Relaxed surfaces of TiN2Zn (P3m1)

Miller indices refer to the conventional cell with roughly a = 3.1 Å, c = 5.2 Å. A slab's termination, or an adsorbate's site, needn't be the most stable one. Unless it was free, the lattice is the bulk crystal's, which may come from another functional.

A (11-20) slab (56 N, 28 Ti and 28 Zn atoms), relaxed in r2SCAN with the first 48 atoms held:
112
Lattice="7.4319 0 0 -0.3056 14.8607 0 0 0 26.9604" pbc="T T F"
Ti 0.029 0.03 11.948
N 5.55 0.608 11.948
Zn 0.408 2.945 11.948
N 5.829 3.421 11.948
Ti 3.669 3.745 11.948
N 1.758 4.323 11.948
Zn 4.047 6.66 11.948
N 2.037 7.137 11.948
Ti -0.124 7.46 11.948
N 5.398 8.039 11.948
Zn 0.255 10.375 11.948
N 5.676 10.852 11.948
Ti 3.516 11.175 11.948
N 1.605 11.754 11.948
Zn 3.894 14.09 11.948
N 1.884 14.567 11.948
Zn 2.304 1.087 13.48
N 0.293 1.564 13.48
Ti 5.565 1.887 13.48
N 3.654 2.466 13.48
Zn 5.943 4.802 13.48
N 3.933 5.279 13.48
Ti 1.773 5.603 13.48
N 7.294 6.181 13.48
Zn 2.151 8.518 13.48
N 0.141 8.994 13.48
Ti 5.412 9.318 13.48
N 3.501 9.896 13.48
Zn 5.791 12.233 13.48
N 3.78 12.709 13.48
Ti 1.62 13.033 13.48
N 7.141 13.611 13.48
Ti 0.029 0.03 15.013
N 5.55 0.608 15.013
Zn 0.408 2.945 15.013
N 5.829 3.421 15.013
Ti 3.669 3.745 15.013
N 1.758 4.323 15.013
Zn 4.047 6.66 15.013
N 2.037 7.137 15.013
Ti -0.124 7.46 15.013
N 5.398 8.039 15.013
Zn 0.255 10.375 15.013
N 5.676 10.852 15.013
Ti 3.516 11.175 15.013
N 1.605 11.754 15.013
Zn 3.894 14.09 15.013
N 1.884 14.567 15.013
Zn 5.479 13.216 6.977
N 3.681 12.952 7.312
N -0.15 13.465 7.258
Ti 1.746 13.288 7.606
Zn -0.166 11.634 8.348
Zn 3.803 14.558 8.634
N 5.536 7.895 8.844
N 5.665 0.687 8.867
Zn 3.892 6.947 8.922
N 1.944 7.138 8.896
N 5.607 10.982 8.915
N 1.682 11.855 8.855
N 1.845 14.667 8.894
Ti 0.008 0.11 9.037
Ti 3.736 11.565 8.978
Ti -0.013 7.478 9.13
Zn 2.076 8.837 10.022
Ti 5.419 9.297 10.132
Zn 2.24 1.328 10.262
N 3.523 10.005 10.284
N 0.269 1.526 10.405
N 3.908 5.403 10.38
N -0.091 6.102 10.419
N 0.116 8.909 10.389
N 3.784 12.792 10.419
N 7.139 13.622 10.413
Ti 5.496 1.807 10.452
N 3.727 2.434 10.539
Ti 1.983 5.85 10.545
Zn 5.811 12.247 10.546
Ti 1.666 13.111 10.519
Zn 5.802 5.008 10.619
Zn 2.204 1.295 16.334
Ti 5.692 2.091 16.418
Ti 1.821 5.69 16.43
N -0.233 13.586 16.42
N 3.96 5.261 16.521
N -0.092 6.135 16.522
Zn 5.768 12.342 16.519
N 3.74 12.711 16.495
Ti 1.532 12.951 16.509
N 0.27 1.678 16.568
N 3.706 2.448 16.588
Zn 5.943 4.891 16.552
N 0.121 8.96 16.601
N 3.505 9.95 16.591
Zn 2.077 8.685 16.734
Ti 5.575 9.345 16.76
Ti 3.613 11.389 17.824
Zn 0.298 3.156 17.935
Ti 3.865 4.008 17.956
N 5.803 3.482 18.072
N 1.823 4.273 18.051
N 2.033 7.103 18.064
Ti 7.268 7.32 18.07
N 5.502 7.958 18.058
N 5.578 10.998 18.081
N 1.734 11.828 18.131
Zn -0.017 11.254 18.333
Zn 3.981 6.978 18.438
Ti 1.863 5.667 19.314
Zn 5.768 5.195 19.62
N 3.841 5.281 19.576
N 0.003 6.064 19.588
